Relaxed crystal structures

HoCrO4 (I41/a), relaxed in r2SCAN+U:
{"group": "I4_1/a", "origin": 2, "cell": {"a": 4.978, "c": 11.162}, "sites": [["Ho", "4b", 0, 0.25, 0.625], ["Cr", "4a", 0, 0.25, 0.125], ["O", "16f", 0.1445, 0.992, 0.2028]]}

Ho2CrO5 (C2/c), relaxed in r2SCAN+U:
{"group": "C2/c", "cell": {"a": 14.996, "b": 6.7, "c": 10.256, "beta": 122.39}, "sites": [["Ho", "8f", 0.5323, 0.7584, 0.4566], ["Ho", "8f", 0.1335, 0.3578, 0.8318], ["Cr", "8f", 0.3126, 0.5973, 0.1842], ["O", "8f", 0.4188, 0.4872, 0.354], ["O", "8f", 0.3887, 0.8056, 0.1866], ["O", "8f", 0.1946, 0.6497, 0.1709], ["O", "8f", 0.2962, 0.4328, 0.0393], ["O", "8f", 0.0199, 0.3972, 0.9023]]}

Ho2CrO5 (Pnma), relaxed in r2SCAN+U:
{"group": "Pnma", "cell": {"a": 10.078, "b": 3.762, "c": 10.86}, "sites": [["Ho", "4c", 0.111, 0.25, 0.2228], ["Ho", "4c", 0.1398, 0.25, 0.5516], ["Cr", "4c", 0.1761, 0.25, 0.8768], ["O", "4c", 0.492, 0.25, 0.1045], ["O", "4c", 0.2275, 0.25, 0.0373], ["O", "4c", 0.2636, 0.25, 0.7306], ["O", "4c", 0.5085, 0.25, 0.6554], ["O", "4c", 0.2748, 0.25, 0.379]]}

Ho2CrO5 (Pnma), relaxed in r2SCANh:
{"group": "Pnma", "cell": {"a": 10.062, "b": 3.753, "c": 10.832}, "sites": [["Ho", "4c", 0.1107, 0.25, 0.2224], ["Ho", "4c", 0.1397, 0.25, 0.5517], ["Cr", "4c", 0.1766, 0.25, 0.8765], ["O", "4c", 0.492, 0.25, 0.1046], ["O", "4c", 0.2276, 0.25, 0.0368], ["O", "4c", 0.2642, 0.25, 0.7308], ["O", "4c", 0.5097, 0.25, 0.6555], ["O", "4c", 0.2752, 0.25, 0.3787]]}

Ho2Cr2O7 (I41/a), relaxed in r2SCAN+U:
{"group": "I4_1/a", "origin": 2, "cell": {"a": 7.008, "c": 9.895}, "sites": [["Ho", "8d", 0, 0, 0.5], ["Cr", "8c", 0, 0, 0], ["O", "4b", 0, 0.25, 0.625], ["O", "8e", 0, 0.25, 0.3291], ["O", "16f", 0.2032, 0.046, 0.1305]]}

HoCr2O5 (P21/c), relaxed in r2SCAN+U:
{"group": "P2_1/a", "cell": {"a": 7.118, "b": 8.492, "c": 5.752, "beta": 90.57}, "sites": [["Ho", "4e", 0.1358, 0.1737, 0.0069], ["Cr", "4e", 0.0058, 0.5038, 0.2464], ["Cr", "4e", 0.3892, 0.3564, 0.5087], ["O", "4e", 0.4864, 0.5103, 0.2825], ["O", "4e", 0.1724, 0.4428, -0.0018], ["O", "4e", 0.1611, 0.4285, 0.5038], ["O", "4e", 0.4001, 0.2142, 0.2583], ["O", "4e", 0.3856, 0.2131, 0.7668]]}

HoCrO4 (P21/c), relaxed in r2SCAN:
{"group": "P2_1/n", "cell": {"a": 6.686, "b": 6.9, "c": 6.503, "beta": 105.99}, "sites": [["Ho", "4e", 0.2776, 0.1479, 0.0862], ["Cr", "4e", 0.3001, 0.1616, 0.6126], ["O", "4e", 0.2523, 0.9927, 0.4124], ["O", "4e", 0.4006, 0.3527, 0.5175], ["O", "4e", 0.4837, 0.1067, 0.8415], ["O", "4e", 0.1057, 0.2077, 0.7282]]}

Ho2Cr2O7 (P1), relaxed in r2SCAN+U:
{"group": "P1", "cell": {"a": 5.91, "b": 7.208, "c": 7.274, "alpha": 60.48, "beta": 71.52, "gamma": 89.96}, "sites": [["Ho", "1a", 0, 0, 0], ["Ho", "1a", 0.0089, 0.4878, 0.5043], ["Ho", "1a", 0.0259, 0.0041, 0.4983], ["Ho", "1a", 0.0976, 0.513, 0.9767], ["Cr", "1a", 0.5351, 0.2485, 0.0282], ["Cr", "1a", 0.5402, 0.237, 0.5073], ["Cr", "1a", 0.5397, 0.6869, 0.4346], ["Cr", "1a", 0.5414, 0.7497, 0.9939], ["O", "1a", 0.1807, 0.1841, 0.6299], ["O", "1a", 0.2035, 0.7273, 0.109], ["O", "1a", 0.2087, 0.1733, 0.0938], ["O", "1a", 0.2399, 0.7051, 0.5731], ["O", "1a", 0.4904, 0.5438, 0.9298], ["O", "1a", 0.4966, 0.1694, 0.3058], ["O", "1a", 0.5101, 0.5407, 0.3052], ["O", "1a", 0.5793, 0.3902, 0.6556], ["O", "1a", 0.5872, 0.9394, 0.1143], ["O", "1a", 0.6026, 0.9861, 0.6949], ["O", "1a", 0.8311, 0.7965, 0.4039], ["O", "1a", 0.8701, 0.3321, 0.8884], ["O", "1a", 0.8828, 0.7771, 0.8877], ["O", "1a", 0.8969, 0.3211, 0.3479]]}

HoCr2O5 (P-1), relaxed in r2SCAN+U:
{"group": "P-1", "cell": {"a": 5.161, "b": 5.719, "c": 6.925, "alpha": 107.22, "beta": 95.15, "gamma": 111.28}, "sites": [["Ho", "2i", 0.3231, 0.6982, 0.2267], ["Cr", "1a", 0, 0, 0], ["Cr", "1b", 0, 0, 0.5], ["Cr", "2i", 0.3751, 0.714, 0.7571], ["O", "2i", 0.0659, 0.6667, 0.8847], ["O", "2i", 0.1935, 0.0332, 0.268], ["O", "2i", 0.2726, 0.8523, 0.572], ["O", "2i", 0.3082, 0.3749, 0.6407], ["O", "2i", 0.3966, 0.2046, 0.9929]]}

HoCr2O5 (Cmcm), relaxed in r2SCAN+U:
{"group": "Cmcm", "cell": {"a": 3.763, "b": 10.019, "c": 10.398}, "sites": [["Ho", "4c", 0, 0.2014, 0.25], ["Cr", "8f", 0, 0.1318, 0.5544], ["O", "4c", 0, 0.8019, 0.25], ["O", "8f", 0, 0.0428, 0.1074], ["O", "8f", 0, 0.3115, 0.0527]]}
